Relaxed structures: P213 RuSi(110) on F-43m SiGe(110)

2 cells of RuSi(110) on 3 of SiGe(110), with [1-10] along [1-1-2]; the film is strained by +1.9% and +1.9% in the plane and −1.3% along its normal. The learned potential PET-MAD placed the film on the substrate, for up to three pairs of terminations. DFT then relaxed up to 6 Å on each side of the interface, with the rest of the substrate held and the rest of the film rigid, and the same atoms of each slab alone.

The interface (36 Ge, 6 H, 56 Ru and 92 Si atoms), relaxed in r2SCAN+rVV10:
190
Lattice="3.9106 5.5305 0 -7.8213 5.5305 0 0 0 60.48" pbc="T T F"
H 0.014 0.519 7.237
H -1.949 3.64 7.207
H 1.962 3.64 7.207
H -3.897 6.05 7.237
H 0.014 6.05 7.237
H -1.949 9.171 7.207
Si 0.007 1.399 8.445
Si -3.903 6.929 8.445
Si 0.007 6.929 8.445
Ge -1.948 2.748 8.46
Ge -5.858 8.278 8.46
Ge -1.948 8.278 8.46
Si -5.86 4.153 10.379
Si -1.95 4.153 10.379
Si 1.961 4.153 10.379
Ge -7.814 5.533 10.38
Ge -3.903 5.533 10.38
Ge 0.007 5.533 10.38
Si 0.003 1.384 12.332
Ge -1.952 2.767 12.334
Si -3.908 6.914 12.332
Si 0.003 6.914 12.332
Ge -5.862 8.297 12.334
Ge -1.952 8.297 12.334
Ge 0 0 14.288
Si -5.866 4.148 14.288
Si -1.955 4.148 14.288
Si 1.955 4.148 14.288
Ge -3.911 5.53 14.288
Ge 0 5.531 14.288
Si 0 1.383 16.243
Ge -1.955 2.765 16.243
Ge 1.955 2.765 16.243
Si -3.911 6.913 16.243
Si 0 6.913 16.243
Ge -1.955 8.296 16.243
Ge 0 0 18.199
Si -5.866 4.148 18.199
Si -1.955 4.148 18.199
Si 1.955 4.148 18.199
Ge -3.911 5.53 18.199
Ge 0 5.531 18.199
Si 0 1.383 20.154
Ge -1.955 2.765 20.154
Ge 1.955 2.765 20.154
Si -3.911 6.913 20.154
Si 0 6.913 20.154
Ge -1.955 8.296 20.154
Ge 0 0 22.109
Si -5.866 4.148 22.109
Si -1.955 4.148 22.109
Si 1.955 4.148 22.109
Ge -3.911 5.53 22.109
Ge 0 5.531 22.109
Si 0 1.383 24.065
Ge -1.955 2.765 24.065
Ge 1.955 2.765 24.065
Si -3.911 6.913 24.065
Si 0 6.913 24.065
Ge -1.955 8.296 24.065
Ge -0.001 0.017 26.024
Si -1.987 4.145 26.05
Si -5.875 4.158 26.031
Si 1.957 4.183 25.963
Ge -0.033 5.514 26.005
Ge -3.924 5.552 26.028
Ge 1.945 2.752 27.838
Si -0.032 1.447 27.948
Si -0.057 6.947 27.907
Si -3.93 6.906 28.026
Ge -2.013 8.337 28.019
Ge -2.022 2.773 28.063
Ge -3.019 5.098 29.402
Si 2.077 4.148 29.715
Ge 0.069 0.199 29.983
Ge 0.281 5.807 29.96
Si -2.027 9.66 30.046
Si -2.336 2.892 30.635
Si -4.175 6.647 30.943
Si -0.015 3.477 31.11
Ru -4.143 4.279 31.543
Ru -1.622 5.369 31.496
Si -1.677 7.793 31.675
Ru -5.627 8.302 31.716
Si 2.297 5.068 32.078
Ru -0.265 1.399 32.258
Ru 0.693 6.895 32.255
Ru -3.071 9.594 32.324
Si -5.964 6.107 33.111
Si -2.108 3.414 33.183
Ru 0.214 4.198 33.329
Ru -3.653 6.875 33.262
Si -1.113 6.141 33.804
Si -4.886 8.834 33.916
Si 1.744 6.147 34.32
Si -2.092 8.863 34.3
Ru -3.729 2.761 34.849
Ru -7.644 5.501 34.826
Si 0.18 2.376 34.891
Si -3.721 5.14 34.888
Ru 1.653 4.146 35.735
Ru -1.302 4.156 35.687
Ru -5.204 6.908 35.664
Ru -2.247 6.916 35.73
Ru -1.748 1.383 36.499
Ru -5.659 4.148 36.499
Si -0.1 6.111 36.505
Si -4.011 8.877 36.505
Si -3.066 3.345 37.083
Si -6.977 6.111 37.083
Si -0.151 3.321 37.572
Si -4.061 6.087 37.572
Si 2.142 5.14 38.147
Si -1.768 7.905 38.147
Ru -1.769 5.502 38.153
Ru -5.679 8.267 38.153
Ru 0.673 6.916 38.941
Ru -3.237 9.681 38.941
Ru -0.316 1.373 38.994
Ru -4.227 4.138 38.994
Si -2.055 3.346 39.785
Ru 0.207 4.148 39.779
Si -5.966 6.111 39.785
Ru -3.703 6.914 39.779
Si -1.111 6.111 40.362
Si -5.021 8.876 40.362
Si 1.805 6.087 40.852
Si -2.106 8.852 40.852
Si 0.187 2.374 41.427
Ru -3.724 2.736 41.433
Si -3.724 5.139 41.427
Ru -7.635 5.502 41.433
Ru -1.282 4.151 42.22
Ru -5.193 6.916 42.22
Ru 1.639 4.138 42.273
Ru -2.271 6.903 42.273
Ru -1.748 1.383 43.059
Ru -5.659 4.148 43.059
Si -0.1 6.111 43.064
Si -4.011 8.877 43.064
Si -3.066 3.345 43.642
Si -6.977 6.111 43.642
Si -0.151 3.321 44.132
Si -4.061 6.087 44.132
Si 2.142 5.14 44.707
Ru -1.769 5.502 44.712
Si -1.768 7.905 44.707
Ru -5.679 8.267 44.712
Ru 0.673 6.916 45.5
Ru -3.237 9.681 45.5
Ru -0.316 1.373 45.553
Ru -4.227 4.138 45.553
Si -2.055 3.346 46.344
Ru 0.207 4.148 46.339
Si -5.966 6.111 46.344
Ru -3.703 6.914 46.339
Si -1.111 6.111 46.922
Si -5.021 8.876 46.922
Si 1.805 6.087 47.411
Si -2.106 8.852 47.411
Si 0.187 2.374 47.986
Ru -3.724 2.736 47.992
Si -3.724 5.139 47.986
Ru -7.635 5.502 47.992
Ru -1.292 4.157 48.75
Ru -5.202 6.922 48.75
Ru 1.639 4.154 48.816
Ru -2.272 6.92 48.816
Ru -1.733 1.374 49.618
Ru -5.643 4.139 49.618
Si -0.098 6.173 49.627
Si -4.008 8.939 49.627
Si -3.12 3.331 50.205
Si -7.031 6.096 50.205
Si -0.106 3.416 50.647
Si -4.017 6.182 50.647
Ru -1.796 5.454 51.181
Ru -5.707 8.22 51.181
Si 2.157 5.221 51.464
Si -1.754 7.986 51.464
Ru 0.57 7.018 51.973
Ru -3.341 9.783 51.973
Ru -0.311 1.529 52.092
Ru -4.221 4.294 52.092
Si -1.957 3.37 52.637
Si -5.868 6.135 52.637
Ru 0.336 4.238 52.817
Ru -3.574 7.004 52.817
Si -1.229 6.113 53.344
Si -5.14 8.879 53.344

The strained slab of P213 RuSi(110) alone (56 Ru and 56 Si atoms), relaxed in r2SCAN+rVV10:
112
Lattice="3.9106 5.5305 0 -7.8213 5.5305 0 0 0 35.84" pbc="T T F"
Si -0.273 3.541 6.804
Si -4.184 6.306 6.805
Ru -1.861 5.536 7.344
Ru -5.771 8.301 7.344
Si 2.11 5.188 7.437
Si -1.8 7.953 7.437
Ru 0.504 6.991 8.083
Ru -3.407 9.756 8.083
Ru -0.492 1.54 8.187
Ru -4.402 4.305 8.187
Si -2.17 3.437 8.681
Si -6.081 6.202 8.681
Ru 0.157 4.282 8.987
Ru -3.754 7.047 8.987
Si -1.231 6.181 9.497
Si -5.142 8.946 9.497
Si 1.753 6.222 9.938
Si -2.158 8.987 9.938
Si 0.082 2.472 10.545
Ru -3.764 2.855 10.544
Si -3.829 5.237 10.545
Ru -7.675 5.62 10.544
Ru -1.349 4.267 11.368
Ru 1.591 4.258 11.412
Ru -5.259 7.032 11.368
Ru -2.319 7.024 11.412
Ru -1.801 1.497 12.174
Ru -5.712 4.262 12.174
Si -0.153 6.225 12.18
Si -4.064 8.99 12.18
Si -3.119 3.459 12.757
Si -7.03 6.224 12.757
Si -0.204 3.435 13.247
Si -4.114 6.2 13.247
Si 2.089 5.253 13.822
Ru -1.822 5.615 13.827
Si -1.821 8.018 13.822
Ru -5.732 8.38 13.827
Ru 0.62 7.03 14.615
Ru -3.29 9.795 14.615
Ru -0.369 1.487 14.668
Ru -4.28 4.252 14.668
Si -2.108 3.46 15.459
Ru 0.154 4.262 15.454
Si -6.019 6.225 15.459
Ru -3.756 7.027 15.454
Si -1.164 6.224 16.037
Si -5.074 8.989 16.037
Si 1.751 6.2 16.526
Si -2.159 8.965 16.526
Si 0.134 2.488 17.101
Ru -3.777 2.85 17.107
Si -3.777 5.253 17.101
Ru -7.688 5.615 17.107
Ru -1.335 4.264 17.895
Ru 1.586 4.252 17.948
Ru -5.246 7.029 17.895
Ru -2.325 7.017 17.948
Ru -1.801 1.497 18.733
Ru -5.712 4.262 18.733
Si -0.153 6.225 18.739
Si -4.064 8.99 18.739
Si -3.119 3.459 19.317
Si -7.03 6.224 19.317
Si -0.204 3.435 19.806
Si -4.114 6.2 19.806
Si 2.089 5.253 20.381
Ru -1.822 5.615 20.387
Si -1.821 8.018 20.381
Ru -5.732 8.38 20.387
Ru -0.369 1.487 21.227
Ru -4.28 4.252 21.227
Ru 0.62 7.03 21.174
Ru -3.29 9.795 21.174
Si -2.108 3.46 22.019
Ru 0.154 4.262 22.013
Si -6.019 6.225 22.019
Ru -3.756 7.027 22.013
Si -1.164 6.224 22.596
Si -5.074 8.989 22.596
Si 1.751 6.2 23.086
Si -2.159 8.965 23.086
Si 0.134 2.488 23.661
Ru -3.777 2.85 23.666
Si -3.777 5.253 23.661
Ru -7.688 5.615 23.666
Ru -1.345 4.27 24.424
Ru -5.255 7.035 24.424
Ru 1.585 4.268 24.491
Ru -2.325 7.033 24.491
Ru -1.786 1.488 25.292
Ru -5.696 4.253 25.292
Si -0.151 6.287 25.302
Si -4.061 9.052 25.302
Si -3.173 3.445 25.88
Si -7.084 6.21 25.88
Si -0.159 3.53 26.322
Si -4.07 6.295 26.322
Ru -1.849 5.568 26.855
Ru -5.76 8.333 26.855
Si 2.104 5.335 27.139
Si -1.807 8.1 27.139
Ru 0.517 7.131 27.648
Ru -3.394 9.897 27.648
Ru -0.364 1.642 27.766
Ru -4.274 4.408 27.766
Si -2.01 3.484 28.312
Si -5.921 6.249 28.312
Ru 0.283 4.352 28.492
Ru -3.627 7.117 28.492
Si -1.282 6.227 29.019
Si -5.193 8.992 29.019
